Relaxed structures: Fm-3m RbCl(100) on Fm-3m SrO(100)

5 cells of RbCl(100) on 8 of SrO(100), with [031] along [001]; the film is strained by −0.6% and −0.6% in the plane and +0.4% along its normal. The learned potential PET-MAD placed the film on the substrate, for up to three pairs of terminations. DFT then relaxed up to 6 Å on each side of the interface, with the rest of the substrate held and the rest of the film rigid, and the same atoms of each slab alone.

The interface (30 Cl, 56 O, 30 Rb and 56 Sr atoms), relaxed in r2SCAN+rVV10:
172
Lattice="7.2816 7.2816 0 -7.2816 7.2816 0 0 0 50.4" pbc="T T F"
Sr 0 0 7.682
Sr -3.641 3.641 7.682
Sr 0 3.641 7.682
Sr 3.64 3.641 7.682
Sr -3.641 7.282 7.682
Sr 0 7.282 7.682
Sr 3.64 7.282 7.682
Sr 0 10.922 7.682
O -1.822 5.457 7.752
O 1.819 5.457 7.752
O -5.462 9.098 7.752
O -1.821 9.098 7.752
O 1.819 9.098 7.752
O 5.46 9.098 7.752
O -1.821 12.738 7.752
O 1.819 12.738 7.752
O -0.001 0.001 10.233
Sr -1.82 1.822 10.232
Sr 1.821 1.822 10.232
O -3.642 3.642 10.233
O -0.001 3.642 10.233
O 3.639 3.642 10.233
Sr -5.461 5.463 10.232
Sr -1.82 5.463 10.232
Sr 1.821 5.463 10.232
Sr 5.462 5.463 10.232
O -3.642 7.283 10.233
O -0.001 7.283 10.233
O 3.639 7.283 10.233
Sr -1.82 9.104 10.232
Sr 1.821 9.104 10.232
O -0.001 10.924 10.233
Sr 0 0 12.813
O -1.82 1.82 12.813
O 1.82 1.82 12.813
Sr -3.641 3.641 12.813
Sr 0 3.641 12.813
Sr 3.641 3.641 12.813
O -5.461 5.461 12.813
O -1.82 5.461 12.813
O 1.82 5.461 12.813
O 5.461 5.461 12.813
Sr -3.641 7.282 12.813
Sr 0 7.282 12.813
Sr 3.641 7.282 12.813
O -1.82 9.102 12.813
O 1.82 9.102 12.813
Sr 0 10.922 12.813
O 0 0 15.387
Sr -1.82 1.82 15.387
Sr 1.82 1.82 15.387
O -3.641 3.641 15.387
O 0 3.641 15.387
O 3.641 3.641 15.387
Sr -5.461 5.461 15.387
Sr -1.82 5.461 15.387
Sr 1.82 5.461 15.387
Sr 5.461 5.461 15.387
O -3.641 7.282 15.387
O 0 7.282 15.387
O 3.641 7.282 15.387
Sr -1.82 9.102 15.387
Sr 1.82 9.102 15.387
O 0 10.922 15.387
Sr 0 0 17.962
O -1.82 1.82 17.962
O 1.82 1.82 17.962
Sr -3.641 3.641 17.962
Sr 0 3.641 17.962
Sr 3.641 3.641 17.962
O -5.461 5.461 17.962
O -1.82 5.461 17.962
O 1.82 5.461 17.962
O 5.461 5.461 17.962
Sr -3.641 7.282 17.962
Sr 0 7.282 17.962
Sr 3.641 7.282 17.962
O -1.82 9.102 17.962
O 1.82 9.102 17.962
Sr 0 10.922 17.962
O -0.001 0.001 20.498
Sr 1.818 1.843 20.506
Sr -5.437 5.465 20.503
Sr 5.439 9.102 20.505
Sr -1.818 12.72 20.502
O -3.64 3.642 20.561
O -0.032 3.655 20.561
Sr -1.821 5.487 20.577
Sr 1.795 5.458 20.576
O 3.628 7.249 20.558
O -3.626 7.314 20.559
O 0.002 7.281 20.592
Sr -1.793 9.103 20.573
Sr 1.824 9.076 20.573
O -3.64 10.921 20.561
O 0.034 10.908 20.557
O -5.43 5.527 22.945
Sr 7.279 7.281 22.934
O 5.426 9.042 22.949
O -1.758 12.707 22.944
O 1.757 1.851 22.951
Sr -3.643 3.643 23.066
Sr -0.074 3.585 23.107
O 1.797 5.397 23.119
O -1.882 5.491 23.121
Sr 3.697 7.206 23.098
Sr -3.695 7.357 23.102
O 1.886 9.075 23.111
O -1.786 9.165 23.112
Sr -3.636 10.919 23.066
Sr 0.077 10.977 23.093
Sr 0.005 7.284 23.222
Rb 1.585 4.457 26.243
Rb -2.791 5.747 26.241
Rb 2.888 8.831 26.244
Rb -1.5 10.135 26.248
Cl -1.292 2.961 26.259
Cl 4.374 5.949 26.264
Cl 0.042 7.295 26.323
Cl -4.282 8.638 26.256
Cl 1.395 11.616 26.26
Rb -7.227 7.29 26.423
Rb -1.401 2.928 29.55
Cl 1.513 4.373 29.526
Cl -2.87 5.82 29.526
Rb -4.314 8.735 29.549
Cl 2.961 8.756 29.526
Cl -1.423 10.204 29.527
Rb 4.405 5.842 29.552
Cl -7.235 7.288 29.586
Rb 0.045 7.288 29.573
Rb 1.493 11.647 29.55
Cl -1.411 2.916 32.826
Rb 1.501 4.372 32.826
Rb -2.868 5.829 32.826
Cl 4.414 5.829 32.826
Rb -7.237 7.285 32.826
Cl 0.045 7.285 32.826
Cl -4.324 8.742 32.826
Rb 2.958 8.742 32.826
Rb -1.411 10.198 32.826
Cl 1.501 11.654 32.826
Rb -1.411 2.916 36.116
Cl 1.501 4.372 36.116
Cl -2.868 5.829 36.116
Rb 4.414 5.829 36.116
Cl -7.237 7.285 36.116
Rb 0.045 7.285 36.116
Rb -4.324 8.742 36.116
Cl 2.958 8.742 36.116
Cl -1.411 10.198 36.116
Rb 1.501 11.654 36.116
Cl -1.406 2.926 39.416
Rb 1.509 4.382 39.405
Rb -2.86 5.838 39.405
Cl 4.419 5.839 39.416
Rb -7.229 7.294 39.405
Cl 0.05 7.295 39.416
Cl -4.319 8.751 39.416
Rb 2.966 8.751 39.405
Rb -1.403 10.207 39.405
Cl 1.507 11.664 39.416
Rb -1.413 2.923 42.668
Cl 1.499 4.381 42.669
Cl -2.87 5.837 42.669
Rb 4.412 5.836 42.668
Cl -7.239 7.294 42.669
Rb 0.043 7.292 42.668
Rb -4.326 8.748 42.668
Cl 2.955 8.75 42.669
Cl -1.414 10.206 42.669
Rb 1.499 11.661 42.668

The strained slab of Fm-3m RbCl(100) alone (30 Cl and 30 Rb atoms), relaxed in r2SCAN+rVV10:
60
Lattice="7.2816 7.2816 0 -7.2816 7.2816 0 0 0 30.24" pbc="T T F"
Cl -1.418 2.924 6.92
Rb 1.502 4.381 6.925
Rb -2.871 5.833 6.926
Cl 4.412 5.836 6.921
Rb -7.24 7.293 6.938
Cl 0.042 7.295 6.921
Cl -4.33 8.753 6.922
Rb 2.954 8.753 6.924
Rb -1.419 10.205 6.926
Cl 1.5 11.666 6.923
Rb -1.409 2.918 10.184
Cl 1.5 4.375 10.179
Cl -2.867 5.832 10.18
Rb 4.414 5.83 10.187
Cl -7.237 7.287 10.185
Rb 0.047 7.286 10.188
Rb -4.323 8.741 10.186
Cl 2.958 8.744 10.18
Cl -1.412 10.2 10.179
Rb 1.501 11.653 10.186
Cl -1.413 2.908 13.477
Rb 1.5 4.364 13.477
Rb -2.869 5.82 13.477
Cl 4.413 5.82 13.477
Rb -7.238 7.277 13.477
Cl 0.044 7.277 13.477
Cl -4.325 8.733 13.477
Rb 2.956 8.733 13.477
Rb -1.413 10.189 13.477
Cl 1.5 11.645 13.477
Rb -1.413 2.908 16.766
Cl 1.5 4.364 16.766
Cl -2.869 5.82 16.766
Rb 4.413 5.82 16.766
Cl -7.238 7.277 16.766
Rb 0.044 7.277 16.766
Rb -4.325 8.733 16.766
Cl 2.956 8.733 16.766
Cl -1.413 10.189 16.766
Rb 1.5 11.645 16.766
Cl -1.407 2.917 20.067
Rb 1.508 4.373 20.056
Rb -2.861 5.829 20.056
Cl 4.418 5.83 20.067
Rb -7.23 7.286 20.056
Cl 0.049 7.286 20.067
Cl -4.32 8.743 20.067
Rb 2.964 8.742 20.056
Rb -1.405 10.198 20.056
Cl 1.505 11.655 20.067
Rb -1.415 2.914 23.318
Cl 1.498 4.372 23.32
Cl -2.872 5.829 23.32
Rb 4.411 5.827 23.318
Cl -7.24 7.285 23.32
Rb 0.042 7.283 23.318
Rb -4.327 8.739 23.318
Cl 2.954 8.741 23.32
Cl -1.415 10.198 23.32
Rb 1.498 11.652 23.318
